Relaxed point defects in Y2HfO5 (Cmcm)

Each is one defect in a periodic cell, named by the atoms that it adds and removes. Nearby atoms may have rearranged, and its site needn't be the most stable one. Unless it was free, the lattice is the bulk crystal's, which may come from another functional.

One interstitial B atom (BHf10O50Y20, charge +2, atomic moments summing to 0.5 μB), loosely relaxed in r2SCAN:
81
Lattice="0 0 -10.8348 0 11.1871 0 10.2271 5.5936 0" pbc="T T T"
Y 2.054 7.154 -10.17
Y 4.045 12.819 -10.151
Y 6.175 7.114 -10.141
Y 10.214 7.148 -10.121
Y 8.171 12.752 -10.146
O 2.024 2.395 -9.899
O 0.008 8.039 -9.859
O 4.123 8.025 -9.863
O 8.189 7.968 -9.896
O 6.111 13.497 -9.894
O 5.979 5.024 -9.556
O 2.031 5.086 -9.533
O 3.418 10.64 -9.462
O 0.953 10.687 -9.508
O 8.157 10.655 -9.547
B 2.157 10.177 -9.129
O 2.095 9.025 -8.319
Hf 9.98 14.895 -8.165
O 4.062 2.945 -8.131
O 0.017 2.979 -8.132
Hf 2.04 3.627 -8.128
Hf 6.07 3.611 -8.137
O 6.217 8.558 -8.126
Hf 8.255 9.224 -8.134
O 8.084 14.111 -8.126
Hf 4.314 9.132 -8.038
O 4.303 10.634 -6.756
O 10.132 16.28 -6.758
O 2.031 5.035 -6.693
O 6.12 5.022 -6.711
O 8.229 10.634 -6.714
O 4.043 7.89 -6.501
O 0.012 7.98 -6.548
O 2.044 2.341 -6.376
O 8.188 7.937 -6.375
O 6.112 13.516 -6.366
Y 8.158 12.731 -6.157
Y 1.99 7.098 -6.088
Y 6.186 7.101 -6.126
Y 10.222 7.177 -6.119
Y 4.089 12.75 -6.118
Y 2.043 3.993 -4.681
Y 6.13 3.998 -4.701
Y 4.095 9.617 -4.699
Y 8.178 9.616 -4.704
Y 10.212 15.231 -4.737
O 2.038 8.816 -4.513
O 6.119 8.808 -4.492
O 8.192 14.418 -4.493
O 4.084 3.207 -4.439
O 10.223 8.826 -4.436
O 0.019 0.521 -4.117
O 2.008 6.131 -4.13
O 6.143 6.116 -4.133
O 4.031 11.688 -4.11
O 8.167 11.721 -4.147
O 2.04 2.579 -2.692
Hf 6.164 7.549 -2.726
Hf 10.222 7.546 -2.704
Hf 2.019 7.579 -2.728
O 0.004 8.244 -2.723
O 4.074 8.237 -2.725
O 8.173 8.182 -2.717
Hf 4.087 13.131 -2.705
Hf 8.16 13.144 -2.734
O 6.126 13.763 -2.721
O 6.132 6.129 -1.308
O 10.178 6.121 -1.259
O 2.034 6.159 -1.298
O 8.222 11.726 -1.311
O 4.165 11.7 -1.241
O 4.071 3.219 -0.954
O 2.038 8.836 -0.973
O 6.135 8.829 -0.973
O 8.163 14.411 -0.999
O 10.223 8.809 -0.945
Y 4.093 9.576 -0.836
Y 10.192 15.207 -0.786
Y 2.026 4.034 -0.727
Y 6.126 4.02 -0.73
Y 8.184 9.624 -0.731

One interstitial S atom (Hf10O50SY20, charge -2), loosely relaxed in r2SCAN:
81
Lattice="0 0 -10.8348 0 11.1871 0 10.2271 5.5936 0" pbc="T T T"
Y 6.15 7.14 -10.099
Y 2.042 7.188 -10.093
Y 4.001 12.677 -10.053
Y 8.171 12.751 -10.089
Y 0.071 1.488 -10.046
O 2.038 2.519 -9.99
O 4.104 7.947 -9.886
O 8.22 7.915 -9.879
O 6.082 13.497 -9.888
O 10.221 13.564 -9.865
O 4.54 10.582 -9.616
O 9.709 16.178 -9.628
O 6.081 5.025 -9.539
O 2.041 5.102 -9.527
O 8.212 10.63 -9.538
O 0.009 3.004 -8.13
O 4.063 2.973 -8.13
Hf 2.035 3.64 -8.129
Hf 6.114 3.58 -8.13
O 2.067 8.47 -8.13
O 6.171 8.499 -8.129
Hf 8.193 9.188 -8.129
Hf 4.095 9.303 -8.13
Hf 0.033 9.359 -8.126
S 1.968 11.396 -8.129
O 8.115 14.089 -8.129
O 6.081 5.025 -6.72
O 2.041 5.103 -6.732
O 8.214 10.63 -6.72
O 4.544 10.581 -6.643
O 9.702 16.178 -6.628
O 4.104 7.948 -6.373
O 8.219 7.915 -6.379
O 6.082 13.497 -6.372
O 10.22 13.564 -6.392
O 2.038 2.519 -6.269
Y 0.071 1.487 -6.213
Y 6.149 7.139 -6.159
Y 2.041 7.188 -6.165
Y 4 12.675 -6.208
Y 8.171 12.752 -6.17
Y 6.1 3.987 -4.726
Y 2.038 4.06 -4.694
Y 4.136 9.605 -4.695
Y 8.208 9.588 -4.726
Y 10.169 15.2 -4.694
O 2.041 8.891 -4.467
O 0.001 3.255 -4.429
O 4.076 3.253 -4.43
O 6.17 8.799 -4.441
O 8.139 14.391 -4.441
O 0.098 0.534 -4.144
O 6.141 6.098 -4.133
O 2.039 6.187 -4.124
O 3.987 11.719 -4.143
O 8.178 11.695 -4.135
Hf 0.033 1.957 -2.712
O 2.04 2.636 -2.712
Hf 6.168 7.523 -2.712
Hf 2.041 7.607 -2.712
O 8.198 8.13 -2.712
O 4.106 8.193 -2.712
Hf 4.05 13.146 -2.713
Hf 8.146 13.114 -2.712
O 6.112 13.723 -2.712
O 10.202 13.791 -2.711
O 0.101 0.533 -1.28
O 6.141 6.098 -1.291
O 2.038 6.187 -1.3
O 3.989 11.719 -1.283
O 8.18 11.695 -1.289
O 0.001 3.253 -0.993
O 4.077 3.252 -0.993
O 6.169 8.799 -0.983
O 2.041 8.89 -0.957
O 8.14 14.392 -0.982
Y 6.101 3.987 -0.698
Y 2.038 4.06 -0.731
Y 4.136 9.606 -0.729
Y 8.207 9.588 -0.698
Y 10.17 15.201 -0.729

One interstitial S atom (Hf10O50SY20), loosely relaxed in r2SCAN:
81
Lattice="0 0 -10.8348 0 11.1871 0 10.2271 5.5936 0" pbc="T T T"
Y 2.059 7.313 -10.166
Y 0.015 1.603 -10.102
Y 6.111 7.191 -10.109
Y 4.104 12.786 -10.102
Y 8.193 12.763 -10.109
O 2.064 2.422 -9.858
O 8.181 7.942 -9.868
O 4.119 8.113 -9.935
O 6.153 13.563 -9.875
O 10.218 13.589 -9.883
O 1.695 5.139 -9.471
O 6.058 5.058 -9.482
O 0.005 10.679 -9.526
O 4.1 10.711 -9.514
O 8.192 10.651 -9.52
S 3.512 5.19 -9.421
O 0.012 2.948 -8.09
Hf 6.14 3.562 -8.072
O 2.055 8.613 -8.138
O 6.145 8.581 -8.118
Hf 0.003 9.235 -8.121
Hf 4.107 9.248 -8.134
Hf 8.189 9.208 -8.113
O 8.183 14.169 -8.107
O 4.146 2.747 -8.015
Hf 2.086 3.526 -8.023
O 2.027 5.003 -6.675
O 6.142 5.021 -6.688
O 4.121 10.627 -6.68
O 8.197 10.637 -6.696
O 10.219 16.243 -6.695
O 0.026 7.942 -6.386
O 4.095 7.928 -6.391
O 8.174 7.932 -6.362
O 2.051 2.308 -6.342
O 6.181 13.514 -6.318
Y 2.062 7.137 -6.155
Y 6.132 7.141 -6.131
Y 10.21 7.153 -6.108
Y 4.13 12.71 -6.086
Y 8.222 12.743 -6.112
Y 2.055 4.03 -4.663
Y 6.157 4.025 -4.672
Y 0.016 9.627 -4.693
Y 4.102 9.597 -4.691
Y 8.186 9.624 -4.687
O 0.005 3.254 -4.45
O 2.053 8.832 -4.472
O 6.148 8.831 -4.451
O 4.104 3.24 -4.45
O 8.207 14.44 -4.446
O 0.011 0.546 -4.096
O 2.064 6.144 -4.121
O 6.142 6.136 -4.107
O 4.106 11.689 -4.078
O 8.211 11.731 -4.103
Hf 0.007 1.995 -2.693
O 2.05 2.638 -2.696
Hf 2.049 7.586 -2.716
Hf 6.151 7.576 -2.697
O 0.01 8.228 -2.699
O 4.1 8.205 -2.697
O 8.195 8.217 -2.698
Hf 4.113 13.166 -2.705
Hf 8.198 13.174 -2.696
O 6.16 13.795 -2.71
O 0.007 0.58 -1.273
O 2.007 6.177 -1.289
O 6.167 6.154 -1.269
O 8.195 11.748 -1.275
O 4.104 11.767 -1.272
O 4.113 3.243 -1.028
O 2.048 8.908 -0.982
O 6.156 8.869 -0.969
O 8.177 14.463 -0.955
O 0.019 3.277 -0.949
Y 6.124 4.046 -0.699
Y 2.082 4.059 -0.741
Y 8.198 9.64 -0.703
Y 4.117 9.68 -0.734
Y 10.212 15.261 -0.72

One interstitial S atom (Hf10O50SY20, charge +2), loosely relaxed in r2SCAN:
81
Lattice="0 0 -10.8348 0 11.1871 0 10.2271 5.5936 0" pbc="T T T"
Y 10.157 7.156 -10.16
Y 2.01 7.309 -10.152
Y 4.14 12.728 -10.15
Y 6.135 7.166 -10.13
Y 8.176 12.765 -10.121
O 2.028 2.354 -9.911
O 4.08 7.949 -9.887
O 8.163 7.965 -9.877
O 6.139 13.547 -9.884
O 10.209 13.567 -9.866
O 4.107 10.645 -9.564
O 10.18 16.268 -9.563
O 6.113 5.053 -9.543
O 8.21 10.657 -9.539
O 2.383 5.077 -9.365
O 4.063 2.81 -8.129
O 0.015 2.947 -8.128
Hf 2.036 3.271 -8.128
Hf 6.154 3.616 -8.127
S 3.319 5.706 -8.128
O 6.125 8.603 -8.128
O 2.017 8.718 -8.128
Hf 8.131 9.231 -8.127
Hf 4.085 9.257 -8.128
O 8.156 14.207 -8.128
Hf 10.193 14.871 -8.127
O 2.384 5.078 -6.891
O 6.114 5.054 -6.713
O 4.106 10.645 -6.691
O 8.209 10.657 -6.716
O 10.18 16.268 -6.692
O 4.079 7.949 -6.37
O 8.163 7.964 -6.379
O 6.139 13.545 -6.372
O 10.209 13.566 -6.39
O 2.028 2.354 -6.345
Y 6.134 7.168 -6.125
Y 10.158 7.157 -6.096
Y 2.009 7.31 -6.104
Y 4.141 12.73 -6.106
Y 8.176 12.765 -6.134
Y 6.145 4.05 -4.7
Y 4.099 9.632 -4.672
Y 8.167 9.653 -4.699
Y 10.198 15.246 -4.681
Y 2.064 4.007 -4.604
O 0.006 3.278 -4.466
O 4.093 3.251 -4.462
O 2.03 8.846 -4.458
O 6.131 8.855 -4.449
O 8.179 14.452 -4.45
O 2.001 6.133 -4.173
O 6.136 6.151 -4.127
O 10.207 6.163 -4.109
O 4.098 11.734 -4.109
O 8.175 11.749 -4.131
O 2.048 2.705 -2.71
Hf 2.026 7.556 -2.711
Hf 6.127 7.573 -2.711
Hf 10.175 7.598 -2.711
O 0.006 8.208 -2.71
O 4.064 8.187 -2.709
O 8.181 8.221 -2.71
Hf 4.145 13.169 -2.712
Hf 8.18 13.167 -2.711
O 6.135 13.798 -2.71
O 6.137 6.152 -1.294
O 10.207 6.164 -1.312
O 4.095 11.735 -1.313
O 8.174 11.749 -1.291
O 2 6.133 -1.248
O 0.006 3.277 -0.955
O 4.093 3.251 -0.959
O 2.03 8.846 -0.963
O 6.13 8.855 -0.972
O 8.179 14.452 -0.971
Y 2.063 4.008 -0.817
Y 6.145 4.051 -0.721
Y 4.097 9.634 -0.748
Y 8.167 9.654 -0.723
Y 10.198 15.247 -0.74

One interstitial S atom (Hf10O50SY20, charge +4), loosely relaxed in r2SCAN:
81
Lattice="0 0 -10.8348 0 11.1871 0 10.2271 5.5936 0" pbc="T T T"
Y 0 1.424 -10.224
Y 6.044 7.053 -10.158
Y 4.18 12.648 -10.159
Y 2.037 7.13 -10.147
Y 8.19 12.724 -10.147
O 0 7.911 -9.885
O 4.055 7.898 -9.885
O 6.171 13.49 -9.884
O 2.026 2.246 -9.745
O 8.2 7.84 -9.742
O 6.17 4.989 -9.563
O 0.002 10.587 -9.584
O 4.056 10.585 -9.563
O 2.245 5.017 -9.469
O 7.984 10.611 -9.467
Hf 2.341 3.474 -8.254
Hf 7.886 9.068 -8.252
O 0.001 3.621 -8.186
O 4.206 2.926 -8.145
Hf 6.234 3.603 -8.136
O 2.015 8.543 -8.116
O 6.021 8.519 -8.145
Hf 0 9.212 -8.137
Hf 3.993 9.198 -8.137
O 8.212 14.136 -8.115
S 0.001 5.124 -7.714
O 1.251 5.105 -6.802
O 8.982 10.701 -6.799
O 6.121 5.021 -6.714
O 4.109 10.615 -6.713
O -0.001 10.664 -6.722
O 2.02 2.477 -6.454
O 8.205 8.073 -6.452
O 4.091 7.911 -6.368
O 0 7.968 -6.351
O 6.135 13.502 -6.368
Y 6.119 7.114 -6.11
Y 10.225 7.124 -6.058
Y 2.048 7.274 -6.078
Y 4.106 12.709 -6.113
Y 8.18 12.869 -6.077
Y 6.115 4.022 -4.679
Y 4.112 9.614 -4.678
Y 10.225 15.223 -4.67
Y 2.033 3.977 -4.556
Y 8.194 9.57 -4.553
O 4.067 3.22 -4.471
O 2.047 8.815 -4.461
O 6.161 8.813 -4.47
O 8.178 14.408 -4.461
O 0.001 3.208 -4.435
O 2.129 6.095 -4.211
O 8.096 11.688 -4.21
O 6.176 6.123 -4.135
O 10.224 6.149 -4.133
O 4.045 11.717 -4.137
O 0 8.125 -2.751
Hf -0.001 1.955 -2.684
O 2.029 2.627 -2.689
Hf 2.051 7.505 -2.718
Hf 6.108 7.521 -2.702
O 4.1 8.15 -2.724
O 8.197 8.22 -2.689
Hf 4.118 13.114 -2.703
Hf 8.176 13.099 -2.718
O 6.126 13.742 -2.724
O 2.003 6.063 -1.318
O 6.101 6.081 -1.312
O 10.226 6.073 -1.322
O 4.124 11.674 -1.313
O 8.22 11.656 -1.317
O 2.045 8.757 -0.997
O 8.181 14.35 -0.996
O 0 3.178 -0.892
O 4.077 3.173 -0.928
O 6.15 8.766 -0.926
Y -0.001 9.532 -0.759
Y 2.063 4.002 -0.732
Y 6.139 3.972 -0.741
Y 4.088 9.566 -0.741
Y 8.164 9.596 -0.733

One interstitial S atom (Hf10O50SY20, charge -1, atomic moments summing to 0.8 μB), relaxed in r2SCAN:
81
Lattice="0 0 -10.8348 0 11.1871 0 10.2271 5.5936 0" pbc="T T T"
Y 0.001 1.594 -10.095
Y 6.103 7.138 -10.08
Y 2.063 7.169 -10.098
Y 4.094 12.78 -10.102
Y 8.186 12.768 -10.1
O 2.057 2.392 -9.87
O 8.169 7.958 -9.872
O 4.093 8.106 -9.912
O 6.134 13.571 -9.879
O 10.225 13.57 -9.87
O 6.638 5.045 -9.511
O 1.427 5.063 -9.52
O 0.052 10.668 -9.519
O 4.098 10.704 -9.507
O 8.122 10.657 -9.519
S 3.938 5.175 -9.449
Hf 2.083 3.647 -8.122
Hf 6.133 3.62 -8.113
O 10.215 8.544 -8.103
O 2.047 8.588 -8.112
O 6.132 8.571 -8.109
Hf 0 9.223 -8.118
Hf 4.093 9.241 -8.129
Hf 8.184 9.212 -8.118
O 8.189 14.134 -8.094
O 4.122 2.742 -8.031
O 6.095 5.043 -6.693
O 2.056 5.051 -6.687
O 4.095 10.64 -6.684
O 8.19 10.643 -6.695
O 10.217 16.246 -6.696
O 2.036 2.37 -6.368
O 0.014 7.949 -6.362
O 4.092 7.945 -6.367
O 8.172 7.941 -6.357
O 6.167 13.546 -6.341
Y 0 1.58 -6.132
Y 2.056 7.161 -6.133
Y 6.129 7.154 -6.128
Y 4.098 12.743 -6.119
Y 8.197 12.755 -6.122
Y 2.046 4.035 -4.686
Y 6.142 4.027 -4.682
Y 0.007 9.638 -4.688
Y 4.093 9.62 -4.688
Y 8.179 9.628 -4.685
O 2.046 8.851 -4.451
O 4.093 3.253 -4.449
O 6.138 8.844 -4.446
O 10.224 8.858 -4.449
O 8.195 14.45 -4.445
O 0.011 0.557 -4.111
O 2.048 6.15 -4.113
O 6.147 6.142 -4.108
O 4.095 11.707 -4.098
O 8.19 11.736 -4.107
Hf 0.009 1.992 -2.693
O 2.038 2.62 -2.709
Hf 2.044 7.585 -2.694
Hf 6.139 7.579 -2.689
O 0.002 8.222 -2.697
O 4.092 8.213 -2.696
O 8.183 8.215 -2.696
Hf 4.093 13.166 -2.704
Hf 8.183 13.176 -2.693
O 6.152 13.8 -2.712
O 2.037 6.164 -1.284
O 6.115 6.155 -1.274
O 10.223 6.156 -1.278
O 4.089 11.745 -1.283
O 8.189 11.744 -1.276
O 4.098 3.223 -1.035
O 0.009 3.26 -0.957
O 2.039 8.869 -0.957
O 6.143 8.857 -0.956
O 8.178 14.448 -0.96
Y 2.069 4.065 -0.68
Y 6.124 4.054 -0.679
Y 8.187 9.633 -0.695
Y 4.094 9.656 -0.708
Y 10.221 15.238 -0.696

One interstitial S atom (Hf10O50SY20, charge +1, atomic moments summing to 0.7 μB), loosely relaxed in r2SCAN:
81
Lattice="0 0 -10.8348 0 11.1871 0 10.2271 5.5936 0" pbc="T T T"
Y 2.053 7.341 -10.201
Y 0.018 1.602 -10.104
Y 6.126 7.222 -10.129
Y 4.101 12.778 -10.096
Y 8.189 12.765 -10.112
O 2.068 2.471 -9.875
O 8.19 7.941 -9.864
O 4.112 8.093 -9.921
O 6.149 13.584 -9.876
O 10.221 13.579 -9.887
O 1.938 5.141 -9.458
O 5.891 5.063 -9.48
O 0.004 10.678 -9.531
O 4.086 10.701 -9.519
O 8.205 10.653 -9.525
S 3.682 5.237 -9.346
O 0.027 2.952 -8.088
Hf 6.144 3.53 -8.052
O 2.055 8.599 -8.141
O 6.143 8.588 -8.124
Hf 0.008 9.235 -8.123
Hf 8.186 9.215 -8.112
Hf 4.105 9.252 -8.123
O 8.177 14.179 -8.111
O 4.126 2.724 -8.02
Hf 2.083 3.48 -7.996
O 2.069 5.001 -6.705
O 6.147 5.017 -6.708
O 4.116 10.624 -6.668
O 8.201 10.637 -6.697
O 10.222 16.236 -6.697
O 0.022 7.94 -6.389
O 4.093 7.923 -6.395
O 8.171 7.934 -6.371
O 2.047 2.295 -6.328
O 6.172 13.51 -6.327
Y 2.056 7.142 -6.147
Y 6.133 7.141 -6.133
Y 10.195 7.142 -6.106
Y 4.128 12.699 -6.071
Y 8.222 12.738 -6.109
Y 2.049 4.025 -4.669
Y 6.154 4.029 -4.674
Y 0.009 9.622 -4.693
Y 4.099 9.593 -4.682
Y 8.18 9.625 -4.689
O 0.001 3.248 -4.453
O 2.05 8.823 -4.469
O 6.143 8.825 -4.452
O 4.1 3.238 -4.448
O 8.198 14.435 -4.445
O 2.051 6.133 -4.119
O 6.129 6.134 -4.11
O 10.217 6.133 -4.097
O 4.104 11.694 -4.058
O 8.2 11.732 -4.103
O 2.047 2.648 -2.693
Hf 2.046 7.582 -2.723
Hf 6.146 7.569 -2.702
Hf 10.208 7.58 -2.703
O 0.008 8.218 -2.701
O 4.095 8.2 -2.696
O 8.185 8.21 -2.702
Hf 4.113 13.172 -2.702
Hf 8.199 13.172 -2.697
O 6.144 13.814 -2.693
O 0.013 0.585 -1.271
O 2.016 6.17 -1.277
O 6.191 6.152 -1.262
O 4.108 11.786 -1.263
O 8.185 11.752 -1.275
O 0 3.28 -0.958
O 4.09 3.29 -0.973
O 2.049 8.909 -0.987
O 6.146 8.866 -0.963
O 8.183 14.464 -0.955
Y 2.031 4.039 -0.817
Y 6.14 4.04 -0.731
Y 8.186 9.646 -0.708
Y 4.115 9.692 -0.737
Y 10.211 15.267 -0.727

One interstitial S atom (Hf10O50SY20, charge +3, atomic moments summing to 0.8 μB), relaxed in r2SCAN:
81
Lattice="0 0 -10.8348 0 11.1871 0 10.2271 5.5936 0" pbc="T T T"
Y -0.001 1.445 -10.171
Y 6.052 7.074 -10.157
Y 4.174 12.667 -10.158
Y 2.041 7.119 -10.135
Y 8.187 12.713 -10.135
O 2.075 2.229 -9.896
O 8.151 7.824 -9.897
O 0 7.886 -9.864
O 4.058 7.902 -9.87
O 6.168 13.494 -9.87
O 6.125 4.996 -9.562
O 0.002 10.571 -9.577
O 4.101 10.59 -9.562
O 2.078 4.978 -9.451
O 8.149 10.572 -9.451
Hf 2.092 3.377 -8.279
Hf 8.135 8.971 -8.279
O 0.001 2.786 -8.204
O 4.087 2.925 -8.157
O 6.139 8.521 -8.156
Hf 6.153 3.603 -8.136
O 2.04 8.557 -8.106
Hf -0.001 9.214 -8.126
Hf 4.073 9.197 -8.136
O 8.187 14.151 -8.106
S 0.001 5.461 -7.66
O 1.252 5.12 -6.801
O 8.977 10.715 -6.801
O 6.112 5.039 -6.72
O 4.115 10.633 -6.719
O 10.226 16.254 -6.718
O 2.047 2.504 -6.366
O 4.113 7.935 -6.37
O 8.179 8.096 -6.366
O 6.113 13.527 -6.37
O 0 7.978 -6.321
Y -0.001 1.577 -6.129
Y 6.141 7.148 -6.122
Y 2.069 7.305 -6.069
Y 4.085 12.743 -6.123
Y 8.158 12.899 -6.069
Y 6.109 4.049 -4.68
Y 4.118 9.642 -4.68
Y -0.001 9.658 -4.663
Y 2.032 3.981 -4.552
Y 8.196 9.574 -4.552
O 2.054 8.838 -4.457
O 8.173 14.432 -4.457
O 0 3.234 -4.417
O 4.079 3.247 -4.445
O 6.148 8.841 -4.445
O 2.134 6.114 -4.208
O 8.09 11.707 -4.207
O 6.17 6.142 -4.141
O 10.225 6.16 -4.146
O 4.054 11.737 -4.142
Hf 0 1.938 -2.689
O 2.04 2.615 -2.693
Hf 2.053 7.512 -2.712
Hf 6.103 7.536 -2.705
O -0.001 8.132 -2.744
O 4.086 8.161 -2.722
O 8.187 8.209 -2.693
Hf 4.124 13.13 -2.705
Hf 8.174 13.106 -2.711
O 6.141 13.754 -2.722
O 0 0.466 -1.333
O 2.032 6.069 -1.312
O 6.097 6.088 -1.32
O 4.13 11.681 -1.321
O 8.189 11.662 -1.312
O 2.043 8.758 -0.98
O 8.184 14.352 -0.979
O 0 3.182 -0.918
O 4.096 3.195 -0.949
O 6.13 8.788 -0.949
Y 2.057 3.983 -0.738
Y 6.144 3.987 -0.738
Y 0 9.543 -0.747
Y 4.083 9.58 -0.737
Y 8.169 9.576 -0.737

One interstitial Fe atom (FeHf10O50Y20, charge +2, atomic moments summing to 3.9 μB), loosely relaxed in r2SCAN:
81
Lattice="0 0 -10.8348 0 11.1871 0 10.2271 5.5936 0" pbc="T T T"
Y 2.037 7.137 -10.14
Y 6.157 7.142 -10.145
Y 10.221 7.181 -10.145
Y 8.145 12.736 -10.145
Y 4.081 12.775 -10.145
O 2.038 2.331 -9.866
O 8.182 7.925 -9.869
O 6.12 13.519 -9.869
O 10.206 13.535 -9.851
O 4.095 7.942 -9.85
O 2.037 5.047 -9.557
O 6.14 5.046 -9.552
O 8.164 10.639 -9.552
O 0.382 10.658 -9.461
O 3.693 10.657 -9.461
O 0.004 2.984 -8.129
O 4.07 2.987 -8.129
Hf 2.037 3.64 -8.129
Hf 6.091 3.63 -8.129
O 2.037 8.62 -8.129
O 6.152 8.616 -8.129
Hf 4.161 9.089 -8.128
Hf 8.211 9.223 -8.129
Fe 2.038 10.801 -8.129
O 8.15 14.209 -8.129
Hf 10.14 14.684 -8.13
O 0.382 10.657 -6.798
O 3.692 10.658 -6.798
O 2.036 5.047 -6.701
O 6.14 5.046 -6.706
O 8.163 10.639 -6.706
O 2.037 2.331 -6.393
O 4.095 7.941 -6.408
O 8.182 7.925 -6.389
O 6.12 13.52 -6.389
O 10.206 13.536 -6.409
Y 2.037 7.137 -6.118
Y 6.157 7.142 -6.113
Y 10.221 7.181 -6.113
Y 8.145 12.736 -6.114
Y 4.081 12.775 -6.113
Y 2.037 4.019 -4.685
Y 6.132 4.031 -4.692
Y 0.014 9.618 -4.687
Y 4.062 9.619 -4.687
Y 8.171 9.626 -4.691
O 4.083 3.232 -4.457
O 2.038 8.815 -4.472
O 6.114 8.848 -4.478
O 10.22 8.825 -4.457
O 8.189 14.443 -4.478
O 2.038 6.131 -4.126
O 6.118 6.143 -4.121
O 10.17 6.12 -4.141
O 4.133 11.714 -4.141
O 8.184 11.737 -4.121
O 2.038 2.568 -2.712
Hf 2.038 7.562 -2.712
Hf 6.13 7.578 -2.712
Hf 10.205 7.552 -2.712
O 0.007 8.246 -2.712
O 4.07 8.245 -2.712
O 8.163 8.209 -2.712
Hf 4.099 13.146 -2.712
Hf 8.175 13.173 -2.712
O 6.14 13.802 -2.712
O 2.037 6.131 -1.298
O 6.117 6.143 -1.303
O 10.17 6.119 -1.283
O 4.133 11.714 -1.283
O 8.185 11.737 -1.303
O 4.083 3.232 -0.967
O 2.038 8.815 -0.952
O 10.22 8.824 -0.967
O 6.115 8.848 -0.946
O 8.189 14.443 -0.946
Y 2.037 4.019 -0.739
Y 6.132 4.032 -0.732
Y 0.014 9.618 -0.736
Y 4.062 9.618 -0.737
Y 8.172 9.626 -0.733

One interstitial Fe atom (FeHf10O50Y20, charge +4, atomic moments summing to 3.8 μB), loosely relaxed in r2SCAN:
81
Lattice="0 0 -10.8348 0 11.1871 0 10.2271 5.5936 0" pbc="T T T"
Y 2.072 7.247 -10.171
Y 6.121 7.247 -10.171
Y 10.178 7.155 -10.167
Y 4.099 12.75 -10.166
Y 8.243 12.748 -10.168
O 0.028 7.942 -9.869
O 8.165 7.942 -9.869
O 4.097 7.984 -9.885
O 2.031 2.406 -9.846
O 6.164 13.596 -9.85
O 0.007 10.66 -9.564
O 4.098 10.682 -9.569
O 8.186 10.66 -9.563
O 2.686 5.098 -9.368
O 5.498 5.102 -9.368
O 4.096 3.04 -8.136
Hf 1.921 3.456 -8.135
Hf 6.272 3.455 -8.137
Fe 4.097 5.14 -8.137
O 2.079 8.597 -8.136
O 6.115 8.597 -8.136
O 10.197 8.669 -8.136
Hf 0.076 9.257 -8.136
Hf 4.097 9.282 -8.136
Hf 8.118 9.256 -8.136
O 8.224 14.266 -8.136
O 2.695 5.102 -6.905
O 5.507 5.099 -6.905
O 0.009 10.66 -6.708
O 4.097 10.682 -6.703
O 8.189 10.66 -6.709
O 2.029 2.409 -6.422
O 0.028 7.942 -6.404
O 8.165 7.942 -6.403
O 4.097 7.984 -6.388
O 6.162 13.593 -6.426
Y 2.072 7.247 -6.101
Y 6.122 7.247 -6.101
Y 10.178 7.154 -6.104
Y 4.095 12.749 -6.107
Y 8.243 12.748 -6.106
Y 0.007 9.646 -4.692
Y 4.098 9.639 -4.679
Y 8.187 9.646 -4.692
Y 2.074 4.018 -4.636
Y 6.121 4.015 -4.637
O 4.098 3.232 -4.477
O 0.019 3.27 -4.483
O 2.057 8.826 -4.46
O 6.139 8.825 -4.459
O 8.176 14.457 -4.484
O 2.005 6.118 -4.174
O 6.19 6.116 -4.173
O 0.005 0.567 -4.127
O 4.095 11.748 -4.133
O 8.186 11.754 -4.128
O 2.066 2.696 -2.72
Hf 2.043 7.548 -2.719
Hf 6.152 7.548 -2.719
Hf 10.197 7.586 -2.718
O 0.007 8.208 -2.719
O 4.097 8.156 -2.719
O 8.187 8.209 -2.719
Hf 4.097 13.164 -2.72
Hf 8.225 13.179 -2.719
O 6.128 13.884 -2.719
O 0.008 0.567 -1.309
O 2.004 6.117 -1.265
O 6.19 6.117 -1.263
O 4.099 11.748 -1.306
O 8.185 11.754 -1.311
O 4.097 3.231 -0.962
O 0.019 3.27 -0.954
O 2.055 8.825 -0.978
O 6.137 8.826 -0.978
O 8.176 14.458 -0.956
Y 2.073 4.016 -0.801
Y 6.121 4.017 -0.802
Y 4.095 9.638 -0.759
Y 0.008 9.646 -0.746
Y 8.187 9.646 -0.746
